Relaxed structures: amorphous SiO2/HfO2 with an oxide layer of 50% Ba and 50% Sn

Each slab has the added oxide between SiO2 below and HfO2 above. Learned potentials melted, quenched and relaxed it. DFT then relaxed only its middle, for up to 12 steps.

A slab (Ba4Hf24O108Si24Sn4), relaxed in r2SCAN:
164
Lattice="10.5 0 0 0 10.5 0 0 0 29" pbc="T T F"
O 6.786 10.088 5.004
O 1.712 0.873 5.132
O 9.535 0.22 5.209
O 4.285 0.281 5.197
O 4.627 8.132 5.263
O 4.343 5.45 5.511
O 7.779 2.079 5.563
O 3.583 2.873 5.556
O 2.183 6.984 5.578
Si 5.308 9.598 5.614
Si 8.001 0.454 5.742
Si 3.167 1.306 5.764
Si 0.483 0.132 5.944
O 9.868 6.897 5.888
Si 3.774 6.914 5.975
O 8.024 4.979 6.155
O 0.832 9.074 6.217
Si 4.42 4.039 6.338
Si 0.841 7.464 6.366
Si 7.532 3.424 6.487
O 5.934 3.531 6.545
Si 8.569 6.41 6.777
O 7.524 7.674 7.019
O 5.565 9.463 7.211
O 7.997 10.326 7.271
O 0.487 0.898 7.39
O 3.092 1.121 7.37
O 3.866 6.94 7.619
O 8.294 2.97 7.838
Si 7.041 9.083 7.773
O 3.903 4.361 7.853
O 1.005 6.893 7.89
Si 1.804 0.98 8.335
O 9.058 6.115 8.288
Si 3.947 5.738 8.726
Si 10.357 6.691 9.022
O 1.634 2.25 9.345
O 6.27 2.411 9.328
Si 7.886 2.512 9.332
O 7.281 9.023 9.343
O 1.922 10.167 9.295
O 8.495 1.039 9.688
O 5.283 6.014 9.681
O 10.08 8.161 9.651
O 2.768 5.665 9.852
O 3.98 1.622 10.05
O 0.085 5.666 10.239
Si 7.719 10.255 10.323
O 8.262 3.517 10.544
Si 5.497 1.701 10.565
Si 2.59 2.183 10.657
O 6.289 0.293 10.825
Si 2.18 9.977 10.885
O 3.573 9.226 11.122
Si 10.008 8.63 11.196
Si 5.516 6.221 11.301
Si 2.768 5.161 11.412
O 8.739 9.595 11.396
O 2.611 3.551 11.462
O 2.115 0.958 11.633
O 0.937 9.237 11.614
O 6.872 5.439 11.806
O 5.523 2.511 11.93
Si 10.463 5.846 11.853
O 5.651 7.769 11.858
Si 7.924 4.152 12.001
O 4.199 5.583 12.04
O 9.809 7.319 12.139
O 1.52 5.722 12.301
O 9.384 4.81 12.459
Si 4.531 8.927 12.452
O 5.023 10.345 13.078
O 7.605 3.215 13.263
Sn 6.22 1.607 13.595
O 3.651 8.25 13.581
O 7.674 0.294 13.73
Ba 7.745 7.189 14.163
Ba 2.672 0.138 14.523
O 4.678 2.196 14.683
O 10.05 6.203 14.826
O 9.661 9.195 15.097
Ba 9.196 3.778 15.47
Sn 8.11 10.347 15.634
Ba 4.301 7.045 15.66
Sn 0.259 7.689 15.776
O 7.069 5.405 15.945
O 7.503 1.706 16.025
O 6.914 8.821 16.036
O 2.957 4.977 16.115
O 1.962 8.612 16.056
O 2.309 1.982 16.178
Sn 3.878 3.225 16.192
O 5.481 3.215 17.486
O 0.523 6.99 17.655
O 8.43 10.431 17.75
O 0.615 0.028 17.846
O 0.507 3.584 17.752
O 5.765 7.111 17.837
O 5.898 0.058 17.937
O 8.196 3.612 17.938
Hf 7.087 5.449 17.909
O 8.35 7.084 17.889
O 3.139 10.485 17.941
O 3.052 7.037 18.011
Hf 7.012 1.788 18.086
O 3.026 3.481 18.15
Hf 1.769 1.718 18.192
Hf 1.873 5.234 18.165
Hf 6.977 8.771 18.182
Hf 1.877 8.856 18.222
Hf 9.708 0.024 19.389
Hf 9.674 3.584 19.38
O 5.597 5.184 19.395
Hf 9.674 7.015 19.429
Hf 4.495 0.047 19.453
Hf 4.499 3.495 19.505
Hf 4.465 7.009 19.459
O 0.286 1.819 19.62
O 0.377 5.327 19.582
O 0.346 8.733 19.587
O 5.628 1.844 19.682
O 5.575 8.765 19.695
O 8.291 1.712 19.76
O 8.34 5.335 19.846
O 8.307 8.819 19.845
O 3.05 1.703 19.886
O 3.067 5.287 19.884
O 3.078 8.786 19.897
O 4.21 0.029 21.544
O 9.46 0.027 21.542
O 4.21 3.532 21.545
O 9.461 3.528 21.541
O 4.211 7.031 21.543
O 9.46 7.027 21.541
O 1.682 0.03 21.739
O 6.931 0.028 21.737
O 1.682 3.528 21.74
O 6.933 3.527 21.738
O 1.683 7.03 21.738
O 6.931 7.027 21.737
Hf 2.795 1.779 22.028
Hf 8.045 1.778 22.023
Hf 2.795 5.281 22.027
Hf 8.046 5.278 22.024
Hf 2.796 8.78 22.026
Hf 8.045 8.778 22.024
Hf 0.209 0.027 23.128
Hf 5.459 0.027 23.128
Hf 0.208 3.527 23.127
Hf 5.46 3.528 23.129
Hf 0.207 7.027 23.127
Hf 5.459 7.027 23.127
O 4.161 1.781 23.502
O 6.603 1.778 23.55
O 9.411 1.78 23.499
O 1.352 5.278 23.549
O 4.161 5.284 23.503
O 6.603 5.277 23.549
O 9.411 5.279 23.5
O 4.162 8.781 23.503
O 6.604 8.777 23.547
O 9.411 8.778 23.499
O 1.353 1.777 23.551
O 1.353 8.778 23.551

A slab (Ba4Hf24O108Si24Sn4), relaxed in r2SCAN:
164
Lattice="10.5 0 0 0 10.5 0 0 0 29" pbc="T T F"
O 10.209 9.089 5.239
O 7.659 10.104 5.229
O 9.969 1.146 5.327
O 5.818 1.536 5.344
O 5.078 9.391 5.304
O 4.571 6.675 5.42
O 2.568 8.235 5.439
O 1.618 2.688 5.59
Si 6.171 0 5.805
O 4.926 4.071 5.791
O 2.42 5.132 5.831
Si 9.177 10.267 5.76
Si 4.148 8.184 5.894
O 7.561 3.459 5.979
Si 1.2 8.951 5.953
O 1.77 10.483 5.965
Si 0.911 1.338 6.096
Si 6.017 2.934 6.183
Si 4.015 5.354 6.208
Si 1.333 4.062 6.424
O 10.188 4.301 6.431
Si 8.727 3.839 7.068
O 0.701 8.116 7.257
O 6.209 0.022 7.435
O 9.097 10.41 7.4
O 4.386 8.223 7.516
O 0.667 1.459 7.695
O 5.759 2.565 7.754
O 4.184 5.686 7.817
O 1.819 3.884 7.946
O 8.077 5.046 7.929
O 8.884 2.545 8.041
Si 9.695 1.157 8.286
Si 5.887 1.155 8.545
Si 4.749 7.035 8.577
O 6.361 6.863 8.787
Si 0.97 7.788 8.792
O 4.318 0.754 8.917
O 1.566 6.3 8.857
Si 1.579 4.723 9.291
Si 7.378 5.712 9.252
O 2.048 8.818 9.402
O 10.465 4.283 9.51
O 10.219 7.783 9.794
O 9.832 0.872 9.854
O 6.607 1.252 10.005
O 4.128 7.337 10.044
O 6.54 4.661 10.169
Si 3.512 0.714 10.292
O 1.983 1.156 10.253
O 8.324 6.378 10.427
O 2.487 4.474 10.543
Si 3.017 8.367 10.618
Si 0.502 1.177 10.959
Si 9.752 6.838 11.023
Si 10.111 3.997 11.054
O 3.657 9.768 11.076
O 4.331 1.62 11.377
Si 5.975 1.526 11.512
O 8.582 3.733 11.503
O 0.395 2.699 11.569
Si 7.069 4.283 11.667
O 10.447 5.487 11.663
O 2.247 7.646 11.85
O 6.221 2.999 12.126
O 0.409 0.163 12.15
O 10.066 7.756 12.354
O 6.433 0.4 12.556
O 6.872 5.458 12.777
Ba 3.273 4.944 12.862
Si 1.108 7.655 13.059
Ba 2.624 0.768 13.513
Ba 9.008 9.87 13.644
O 1.343 6.326 13.886
O 1.216 8.957 14.006
Si 6.429 5.618 14.4
O 0.892 2.824 14.519
O 5.071 6.511 14.493
O 4.316 9.509 14.468
Sn 5.916 0.168 14.704
O 6.101 4.088 14.795
O 4.71 1.695 15.079
Ba 10.003 5.061 15.073
O 7.667 6.278 15.199
O 7.578 0.911 15.347
O 6.656 8.845 15.344
Hf 4.767 8.089 15.825
O 3.297 4.422 15.916
O 9.75 8.001 15.93
O 2.085 0.262 15.981
Hf 1.06 8.905 16.05
O 10.004 0.084 16.095
Sn 0.601 1.773 16.088
Sn 4.945 3.301 16.237
O 2.711 7.512 16.23
Hf 7.984 7.613 16.901
O 9.37 2.699 17.039
Sn 2.635 5.747 17.189
Hf 8.287 0.696 17.253
O 5.977 4.576 17.445
O 5.888 7.235 17.399
O 0.725 5.587 17.475
O 4.372 9.55 17.488
O 1.525 2.091 17.783
O 6.856 2.088 17.765
O 4.17 2.26 17.824
O 8.478 5.748 17.767
O 7.375 9.477 17.779
O 1.53 9.32 17.981
Hf 2.899 0.445 18.069
Hf 7.923 3.863 18.065
O 9.373 7.846 18.689
O 3.704 5.908 18.798
O 9.563 0.555 18.86
Hf 5.602 5.851 19.053
Hf 5.72 9.344 19.064
Hf 10.317 5.932 19.256
Hf 5.486 2.023 19.361
Hf 0.269 2.419 19.356
Hf 0.111 9.288 19.381
O 9.293 3.925 19.483
O 4.255 0.392 19.592
O 6.732 0.489 19.777
O 1.46 0.579 19.82
O 6.518 3.977 19.751
O 1.31 4.055 19.803
O 1.098 7.431 19.83
O 6.429 7.557 19.812
O 0.15 2.259 21.423
O 5.4 2.261 21.427
O 0.155 5.762 21.426
O 5.403 5.759 21.426
O 0.152 9.263 21.426
O 5.403 9.262 21.427
O 2.678 2.261 21.625
O 7.929 2.26 21.622
O 2.682 5.759 21.624
O 7.931 5.76 21.621
O 2.681 9.261 21.624
O 7.93 9.26 21.63
Hf 1.567 0.509 21.909
Hf 6.818 0.51 21.912
Hf 1.568 4.01 21.91
Hf 6.817 4.01 21.91
Hf 1.569 7.51 21.91
Hf 6.819 7.51 21.911
Hf 4.153 2.26 23.014
Hf 9.404 2.259 23.01
Hf 4.155 5.758 23.013
Hf 9.404 5.759 23.011
Hf 4.155 9.26 23.012
Hf 9.407 9.259 23.014
O 0.203 0.511 23.383
O 3.01 0.51 23.436
O 5.451 0.512 23.385
O 8.261 0.512 23.438
O 0.2 4.01 23.381
O 3.008 4.011 23.439
O 5.45 4.009 23.383
O 8.259 4.01 23.434
O 0.202 7.511 23.382
O 3.011 7.511 23.435
O 5.452 7.508 23.384
O 8.261 7.507 23.437

A slab (Ba4Hf24O108Si24Sn4), relaxed in r2SCAN:
164
Lattice="10.5 0 0 0 10.5 0 0 0 30" pbc="T T F"
O 7.376 3.233 5.244
O 6.539 0.26 5.652
Si 7.037 1.801 6.029
O 9.09 5.178 6.144
O 6.461 5.6 6.198
Si 7.638 4.477 6.284
O 8.537 1.467 6.556
O 10.352 9.984 6.613
O 4.227 7.091 6.657
O 6.605 8.215 6.716
O 0.634 2.072 6.837
O 5.668 2.308 6.768
O 10.481 7.232 6.872
Si 6.073 9.755 6.868
Si 5.798 6.813 7.027
O 4.453 9.65 7.005
Si 9.944 0.983 7.143
O 2.06 8.692 7.139
O 3.15 3.108 7.234
O 0.946 4.693 7.245
Si 10.15 5.696 7.269
Si 0.469 8.68 7.389
Si 3.575 8.362 7.475
Si 1.544 3.213 7.575
O 7.687 3.846 7.782
Si 4.573 2.698 7.894
O 6.627 10.364 8.284
O 5.784 6.479 8.634
O 9.738 0.863 8.744
O 5.279 3.87 8.809
O 9.519 5.755 8.762
O 4.537 1.378 8.85
O 0.088 8.867 8.971
O 3.736 7.984 9.064
O 1.504 2.949 9.162
Si 6.876 3.673 9.167
Si 5.978 0.838 9.416
O 6.928 2.131 9.705
Si 9.651 10.001 9.677
Si 4.945 7.172 9.817
O 8.197 9.292 9.807
O 7.552 4.653 10.229
Si 9.14 5.144 10.266
O 9.999 3.806 10.556
Si 1.061 3.287 10.701
O 6.047 8.003 10.651
O 5.998 0.015 10.782
O 4.278 6.219 10.918
Si 7.029 9.223 10.911
O 1.874 4.649 11.155
O 10.009 10.304 11.232
O 9.209 6.195 11.486
O 1.409 2.075 11.653
O 0.922 7.021 12.238
Si 1.656 5.612 12.437
O 7.751 9.272 12.365
Si 4.528 6.047 12.514
Ba 2.054 10.386 12.501
Ba 5.971 2.304 12.616
Si 8.969 10.468 12.554
O 8.221 1.322 12.652
O 5.662 4.937 12.838
Si 9.866 6.247 13.053
O 4.636 0.005 13.208
O 3.101 5.721 13.194
O 5.232 7.343 13.239
O 0.471 5 13.432
O 9.991 10.018 13.745
O 8.491 5.481 13.794
Sn 6.708 6.047 14.231
O 9.906 7.457 14.181
Sn 5.6 9.241 14.243
O 7.032 7.967 14.906
Si 10.314 8.848 14.852
O 6.316 2.587 15.089
O 1.425 9.062 15.115
O 4.048 8.601 15.427
O 8.844 1.669 15.717
O 3.528 2.982 15.686
O 5.468 5.383 15.672
O 6.741 10.4 15.652
Si 7.291 1.524 15.849
Ba 1.246 3.742 15.971
O 9.471 9.014 16.218
Si 2.648 9.241 16.238
Hf 5.067 3.335 16.634
O 2.766 0.234 16.73
Sn 4.268 6.843 16.657
Hf 7.599 8.69 16.84
O 2.881 5.494 17.012
O 6.056 7.446 17.251
O 2.67 8.037 17.314
O 6.759 1.904 17.385
Ba 9.73 0.944 17.946
O 1.336 2.342 18.343
O 4.38 2.14 18.409
O 5.162 4.563 18.36
O 7.476 9.99 18.399
O 8.163 7.509 18.482
O 0.647 4.903 18.616
O 0.575 7.437 18.689
O 1.112 10.075 18.703
Hf 2.668 0.831 18.836
O 8.007 4.953 18.765
Hf 2.271 6.318 18.833
O 4.45 9.997 18.781
O 4.311 6.924 18.923
Hf 5.96 0.821 18.971
Hf 6.295 6.223 19.029
Sn 9.609 6.201 19.217
O 9.584 2.523 19.972
Hf 0.978 3.423 20.053
Hf 4.441 3.566 20.087
O 6.291 2.436 20.174
Hf 0.791 8.89 20.234
Hf 7.983 3.591 20.308
O 2.716 4.891 20.328
Hf 4.279 8.635 20.267
Hf 7.959 8.932 20.261
O 2.77 2.356 20.401
O 2.483 7.671 20.404
O 6.228 7.732 20.362
O 9.581 10.174 20.622
O 6.124 4.976 20.7
O 9.525 7.647 20.651
O 2.712 10.173 20.68
O 6.272 10.274 20.703
O 9.688 4.909 20.766
O 0.921 3.801 22.333
O 4.415 3.802 22.332
O 7.918 3.807 22.327
O 0.915 9.053 22.33
O 4.424 9.054 22.328
O 7.914 9.055 22.33
O 0.917 1.078 22.53
O 4.42 1.078 22.524
O 7.918 1.083 22.515
O 0.92 6.327 22.526
O 4.418 6.329 22.522
O 7.917 6.33 22.523
Hf 2.669 5.213 22.818
Hf 6.167 5.214 22.813
Hf 9.668 5.216 22.813
Hf 2.667 10.465 22.813
Hf 6.17 10.462 22.812
Hf 9.665 10.465 22.814
Hf 4.42 2.547 23.915
Hf 7.918 2.549 23.909
Hf 0.918 2.551 23.917
Hf 0.918 7.799 23.913
Hf 4.419 7.799 23.913
Hf 7.917 7.799 23.914
O 2.67 1.4 24.341
O 6.172 1.398 24.338
O 9.663 1.401 24.34
O 2.667 3.841 24.291
O 6.166 3.84 24.283
O 9.666 3.842 24.285
O 6.166 6.649 24.34
O 2.67 6.651 24.341
O 9.668 6.651 24.339
O 2.668 9.092 24.282
O 6.167 9.091 24.288
O 9.663 9.092 24.285

A slab (Ba4Hf24O108Si24Sn4), relaxed in r2SCAN:
164
Lattice="10.5 0 0 0 10.5 0 0 0 30" pbc="T T F"
O 6.931 1.698 5.462
O 6.355 4.455 5.692
O 7.755 9.486 5.686
O 8.863 3.273 5.811
O 6.727 7.056 5.961
O 9.401 7.14 6.049
Si 7.271 3.165 6.106
Si 6.895 0.259 6.264
O 0.881 2.665 6.299
Si 8.002 7.991 6.348
O 5.298 10.439 6.266
O 4.234 6.1 6.376
Si 5.842 5.8 6.507
O 1.516 6.285 6.515
O 3.029 1.208 6.884
Si 10.006 3.238 6.948
O 3.01 3.944 6.907
Si 2.876 5.554 7.1
Si 10.464 6.344 7.055
Si 2.219 2.569 7.218
O 10.113 4.796 7.394
Si 4.367 0.51 7.47
O 7.133 3.147 7.719
O 7.339 0.576 7.822
O 8.03 8.326 7.933
O 6.109 5.636 8.094
O 9.803 2.257 8.267
O 5.075 1.674 8.372
O 4.183 9.731 8.432
O 10.271 7.116 8.479
Si 6.678 1.872 8.589
O 2.779 5.827 8.7
O 1.797 2.549 8.798
Si 8.895 7.682 9.138
O 0.751 0.079 9.153
Si 0.486 1.631 9.195
O 5.763 8.068 9.24
Si 6.237 6.565 9.384
O 7.827 6.504 9.717
Si 5.023 9.358 9.823
O 6.85 2.287 10.133
Si 3.378 5.863 10.208
O 5.025 5.957 10.33
O 6.197 10.351 10.32
O 9.207 8.347 10.586
O 0.079 2.068 10.699
O 2.309 6.855 11.014
O 4.163 9.057 11.189
Si 6.763 1.056 11.267
O 3.199 4.698 11.402
Ba 1.023 9.687 11.394
O 8.347 0.924 11.564
Si 9.46 2.092 11.838
O 0.684 4.759 11.851
O 8.835 3.623 12.016
Si 1.995 5.628 12.142
Si 8.685 7.734 12.067
Ba 5.843 4.04 12.181
O 7.106 7.48 12.244
O 5.881 1.518 12.479
O 9.407 6.343 12.466
Si 9.809 4.773 12.743
Si 4.24 8.816 12.86
O 9.279 8.948 12.978
O 10.274 1.618 13.107
O 4.244 7.188 13.201
O 2.883 9.547 13.367
O 2.045 6.194 13.66
O 5.583 9.185 13.697
O 7.366 5.338 14.136
O 10.123 4.332 14.236
Sn 6.536 7.33 14.192
Si 9.275 9.151 14.641
Si 3.481 6.655 14.71
O 5.625 3.527 14.79
O 1.37 1.081 15.035
Sn 9.989 2.052 14.995
O 8.078 2.739 15.001
O 0.26 8.592 15.034
O 8.991 0.167 15.127
Si 7.175 4.06 15.139
O 8.097 8.124 15.113
Ba 6.05 0.761 15.328
O 5.13 6.447 15.316
Sn 1.972 9.65 15.254
O 2.976 7.923 15.638
O 3.095 5.326 15.664
Ba 0.525 5.85 16.159
Hf 4.718 4.467 16.4
O 3.467 10.491 16.388
O 0.354 2.839 16.635
O 6.925 4.458 16.691
O 3.522 2.953 16.938
Hf 2.008 1.541 16.985
O 5.897 9.355 17.061
O 1.111 10.16 17.254
Hf 3.994 8.927 17.802
O 8.966 8.262 17.966
O 5.743 2.234 18.319
O 4.979 4.795 18.373
O 9.029 5.031 18.404
O 2.025 7.827 18.433
O 8.784 2.423 18.474
O 1.75 4.899 18.472
O 5.338 7.492 18.531
Hf 7.097 8.698 18.545
Hf 0.231 8.916 18.618
Hf 7.176 3.658 18.684
O 1.738 2.294 18.787
Hf 0.061 3.601 18.942
Hf 3.346 3.581 19.029
O 4.231 10.197 19.199
O 7.173 10.388 19.578
O 10.199 10.321 19.777
Hf 5.426 1.117 19.973
Hf 1.885 6.383 20.025
Hf 8.838 1.161 20.114
O 7.026 5.086 20.094
Hf 5.182 6.205 20.081
Sn 8.891 6.151 20.139
O 0.05 7.592 20.305
O 7.301 7.586 20.332
O 0.139 5.082 20.395
O 3.489 5.062 20.379
O 3.917 2.383 20.468
O 7.095 2.398 20.515
O 10.301 2.499 20.548
O 3.607 7.531 20.546
O 1.857 1.207 22.167
O 5.36 1.208 22.166
O 8.855 1.202 22.164
O 1.851 6.456 22.165
O 5.358 6.458 22.162
O 8.861 6.451 22.163
O 1.858 3.732 22.355
O 5.357 3.734 22.353
O 8.857 3.727 22.359
O 1.857 8.982 22.356
O 5.357 8.984 22.354
O 8.859 8.979 22.356
Hf 0.108 2.614 22.648
Hf 3.607 2.617 22.648
Hf 7.106 2.614 22.649
Hf 0.107 7.862 22.649
Hf 3.606 7.868 22.645
Hf 7.106 7.866 22.643
Hf 1.857 5.2 23.747
Hf 5.357 5.201 23.744
Hf 8.857 5.199 23.747
Hf 1.858 10.449 23.748
Hf 8.857 10.448 23.747
Hf 5.358 10.45 23.747
O 0.105 1.239 24.119
O 3.607 1.242 24.119
O 7.108 1.241 24.123
O 0.104 6.49 24.124
O 3.606 6.492 24.115
O 7.107 6.493 24.115
O 0.108 4.049 24.174
O 3.608 4.051 24.173
O 7.104 4.051 24.174
O 0.108 9.298 24.175
O 3.608 9.3 24.175
O 7.106 9.3 24.17

A slab (Ba4Hf24O108Si24Sn4), relaxed in r2SCAN:
164
Lattice="10.5 0 0 0 10.5 0 0 0 30" pbc="T T F"
O 0.493 5.216 5.377
O 2.573 7.153 5.565
O 10.473 7.84 5.82
O 10.097 2.412 5.981
Si 1.056 6.641 6.003
O 5.292 7.533 6.085
O 3.752 9.564 6.117
O 7.954 8.522 6.23
Si 0.107 3.94 6.369
O 7.368 5.939 6.445
Si 3.743 7.962 6.417
O 5.491 1.182 6.584
Si 6.806 7.455 6.701
O 10.063 10.273 6.707
Si 9.496 8.738 6.773
O 2.925 1.389 6.856
Si 4.159 0.345 7.009
O 8.011 1.134 7.117
Si 9.605 1.288 7.089
O 1.523 3.655 7.073
O 6.892 3.44 7.238
O 9.396 4.462 7.307
Si 6.64 1.864 7.515
Si 7.82 4.749 7.47
O 1.114 6.364 7.595
Si 2.595 2.684 7.747
O 3.295 7.754 7.982
O 3.906 3.559 8.066
O 6.683 7.696 8.312
O 9.544 8.254 8.334
O 5.128 5.672 8.534
O 4.412 10.347 8.546
O 10.08 1.79 8.583
Si 2.109 6.927 8.727
O 7.615 5.301 8.989
O 6.284 1.548 9.08
O 2.072 2.208 9.183
Si 4.027 4.717 9.187
Si 6.416 6.373 9.197
O 2.741 5.639 9.504
O 0.825 10.257 9.504
Si 0.721 1.398 9.646
Si 10.46 8.799 9.642
Si 5.26 0.455 9.777
O 1.328 7.839 9.778
O 4.656 3.923 10.453
O 5.713 9.651 10.639
O 4.205 1.264 10.7
O 6.332 6.968 10.718
O 9.699 8.748 10.994
O 0.406 1.794 11.157
O 9.835 4.333 11.493
Si 4.455 2.698 11.55
Si 6.107 8.375 11.645
Ba 2.592 9.684 11.768
Ba 7.271 4.368 11.862
Si 10.161 2.913 12.173
O 3.04 2.923 12.252
O 5.759 2.365 12.383
O 4.773 8.047 12.583
O 7.291 8.829 12.574
O 8.785 2.285 12.688
O 4.873 4.99 12.859
Ba 9.495 7.713 13.213
O 0.726 3.127 13.389
Si 2.262 2.741 13.645
O 0.969 9.43 13.659
Ba 7.225 0.718 13.79
O 7.355 6.108 13.811
O 2.389 1.107 13.906
Sn 4.9 6.498 13.99
Si 1.375 0.06 14.707
O 2.843 3.717 14.785
O 0.233 1.054 15.315
Si 7.472 5.928 15.41
O 3.525 6.846 15.391
O 5.878 6.122 15.797
O 8.075 4.504 15.911
O 6.241 9.751 15.945
O 8.306 7.166 16.032
O 2.11 9.917 16.002
O 9.018 9.915 16.238
O 6.58 2.346 16.28
O 3.922 1.667 16.44
Si 9.807 0.769 16.631
Sn 3.306 3.552 16.672
Sn 1.238 6.925 16.799
O 9.049 2.183 16.881
Si 7.792 3.226 16.892
Hf 5.655 0.736 17.139
Hf 7.555 8.736 17.12
Hf 4.344 6.499 17.284
Sn 2.439 0.641 17.522
O 2.364 5.245 17.503
O 4.867 4.436 17.614
O 1.923 2.652 17.785
O 2.77 7.812 17.793
O 0.289 0.463 17.925
O 5.716 7.831 17.875
O 7.372 0.05 18.137
O 4.186 10.197 18.093
O 7.494 3.786 18.418
O 0.379 7.444 18.627
O 10.299 4.223 18.988
O 7.869 7.859 19.038
O 5.543 1.513 19.154
O 4.198 6.391 19.403
O 2.362 0.538 19.539
Hf 1.708 3.978 19.508
Hf 5.478 3.914 19.654
Hf 2.399 7.585 19.777
O 3.654 3.43 19.865
Hf 5.83 7.61 19.896
Hf 0.286 0.589 20.044
Hf 7.55 0.717 19.974
O 9.196 1.891 19.951
Hf 4.237 0.216 20.113
Hf 8.773 4.007 20.122
Hf 9.592 7.773 20.109
O 9.12 9.826 20.227
O 3.96 8.773 20.303
O 6.412 5.676 20.456
O 1.655 5.846 20.51
O 1.157 2.41 20.62
O 8.982 5.934 20.596
O 1.104 9.086 20.557
O 6.339 9.579 20.565
O 6.901 2.68 20.66
O 5.185 0.616 22.194
O 10.436 0.613 22.19
O 5.185 4.12 22.196
O 10.437 4.115 22.186
O 5.185 7.616 22.197
O 10.434 7.614 22.187
O 2.465 0.613 22.393
O 7.715 0.613 22.38
O 2.466 4.112 22.39
O 7.716 4.113 22.381
O 2.466 7.615 22.392
O 7.712 7.611 22.388
Hf 1.353 2.362 22.675
Hf 6.6 2.362 22.671
Hf 1.353 5.863 22.672
Hf 6.598 5.86 22.679
Hf 1.352 9.362 22.675
Hf 6.6 9.363 22.674
Hf 3.939 0.613 23.781
Hf 9.186 0.611 23.772
Hf 3.938 4.112 23.782
Hf 9.188 4.11 23.771
Hf 3.938 7.613 23.783
Hf 9.189 7.609 23.773
O 5.235 2.366 24.148
O 10.484 2.365 24.146
O 10.484 5.86 24.143
O 10.485 9.359 24.146
O 2.793 2.363 24.207
O 8.042 2.36 24.195
O 2.792 5.863 24.202
O 5.235 5.863 24.158
O 8.043 5.859 24.201
O 2.794 9.363 24.206
O 5.237 9.365 24.152
O 8.044 9.364 24.195

A slab (Ba4Hf24O108Si24Sn4), relaxed in r2SCAN:
164
Lattice="10.5 0 0 0 10.5 0 0 0 30" pbc="T T F"
O 1.396 0.926 5.494
O 4.021 1.155 5.536
O 2.792 8.955 5.541
O 6.609 2.054 5.69
O 0.823 3.657 5.8
O 9.337 1.757 5.942
Si 2.76 0.124 5.955
O 4.261 6.503 5.991
O 4.731 3.863 6.065
Si 0.438 2.083 6.184
Si 5.057 2.26 6.222
O 1.676 6.366 6.389
Si 2.963 7.455 6.372
O 9.622 5.495 6.601
Si 7.914 2.068 6.695
Si 0.707 5.04 6.738
Si 5.08 5.308 6.79
O 6.716 5.609 6.802
O 8.079 3.522 7.399
Si 8.201 5.135 7.371
O 2.84 0.066 7.574
O 0.707 1.94 7.766
O 5.08 1.998 7.835
O 3.342 8.028 7.849
O 7.493 1.018 7.885
O 5.368 9.921 8.149
Ba 9.015 8.285 8.23
O 1.086 4.467 8.25
O 4.499 5.243 8.319
Si 3.788 9.513 8.342
Si 6.01 0.874 8.564
O 8.447 5.785 8.828
Si 0.792 3.009 8.969
O 0.639 9.075 8.999
O 10.022 2.528 9.823
O 3.136 9.707 9.831
Si 4.868 5.444 9.951
O 5.569 6.874 10.041
O 7.487 8.774 9.973
O 5.894 0.992 10.145
O 1.918 3.18 10.127
Si 1.539 9.473 10.228
O 3.415 5.328 10.626
O 0.847 0.354 10.941
Si 6.44 7.99 10.851
O 5.755 4.481 11.01
Si 10.215 1.499 11.071
Si 2.282 4.349 11.215
O 1.639 8.252 11.332
O 5.258 9.044 11.324
Si 5.32 0.152 11.414
O 8.636 1.109 11.374
O 1.178 5.465 11.689
O 3.906 0.846 11.834
O 9.858 7.293 12.132
Si 0.958 7.041 12.154
O 7.158 7.288 12.157
O 10.23 2.478 12.446
O 2.778 3.372 12.416
Si 6.062 4.009 12.549
O 6.387 0.391 12.592
Si 8.611 2.199 12.62
O 7.634 3.497 12.634
Si 3.703 2.114 12.837
O 5.208 2.703 12.973
Si 8.522 7.605 13.015
O 8.453 9.232 13.326
O 1.57 7.133 13.678
Si 7.455 10.425 13.689
O 5.697 4.974 13.839
O 8.311 1.317 13.968
O 3.223 1.411 14.227
O 8.604 6.828 14.399
Sn 2.869 8.146 14.818
O 6.539 10.122 14.987
O 3.337 4.154 15.101
Si 4.612 5.121 15.127
O 4.229 6.706 15.084
Sn 4.545 10.398 15.276
Ba 0.128 5.65 15.574
O 0.945 3.037 15.806
Sn 2.877 2.442 16.097
Ba 7.084 2.556 16.076
Ba 6.838 7.257 16.188
O 4.682 1.564 16.344
O 1.717 8.206 16.403
O 5.417 4.849 16.528
O 1.795 0.591 16.579
O 8.69 4.542 16.733
O 5.007 9.214 16.82
O 8.876 0.717 16.894
Sn 0.082 1.648 16.916
Hf 1.714 9.443 18.035
O 2.962 3.093 18.076
O 10.246 8.582 18.273
O 0.016 3.167 18.399
O 3.516 8.432 18.414
O 7.089 8.655 18.443
O 6.935 3.414 18.496
O 0.059 5.774 18.519
O 6.831 0.657 18.599
O 3.409 5.662 18.62
O 6.968 5.955 18.556
O 3.373 0.353 18.677
O 0.198 0.522 18.684
Hf 8.699 4.581 18.706
Hf 5.289 4.705 18.697
Hf 5.187 9.807 18.815
Hf 8.695 9.948 18.755
Hf 1.683 4.538 18.957
O 1.704 8.364 19.947
Hf 3.36 1.845 20.011
Hf 6.867 2.042 20.038
O 4.997 3.147 19.982
Hf 3.452 7.18 20.038
Hf 10.425 7.305 19.964
Hf 10.478 1.943 20.149
Hf 7.026 7.321 20.077
O 8.72 3.125 20.212
O 5.223 8.382 20.257
O 8.751 8.473 20.319
O 1.707 3.196 20.393
O 8.732 5.925 20.45
O 8.713 0.635 20.455
O 5.161 0.667 20.537
O 1.7 5.898 20.542
O 5.24 5.865 20.464
O 1.693 0.723 20.645
O 3.457 1.807 22.187
O 6.947 1.808 22.187
O 10.447 1.807 22.184
O 3.455 7.056 22.186
O 6.949 7.058 22.186
O 10.452 7.059 22.184
O 3.454 4.526 22.376
O 6.956 4.528 22.378
O 10.452 4.527 22.374
O 3.451 9.778 22.385
O 6.946 9.777 22.386
O 10.448 9.779 22.388
Hf 1.699 0.389 22.669
Hf 5.199 0.394 22.674
Hf 8.696 0.391 22.671
Hf 1.703 5.641 22.662
Hf 5.204 5.644 22.662
Hf 8.703 5.642 22.664
Hf 3.452 3.055 23.769
Hf 6.952 3.056 23.771
Hf 10.45 3.055 23.768
Hf 3.45 8.302 23.774
Hf 6.946 8.302 23.775
Hf 10.448 8.301 23.774
O 1.7 1.756 24.141
O 8.697 1.756 24.143
O 1.699 7.002 24.14
O 5.201 7.005 24.144
O 8.7 7.004 24.142
O 5.2 1.759 24.15
O 1.7 4.197 24.187
O 5.202 4.202 24.189
O 8.704 4.2 24.193
O 1.699 9.445 24.197
O 5.197 9.449 24.203
O 8.695 9.446 24.198
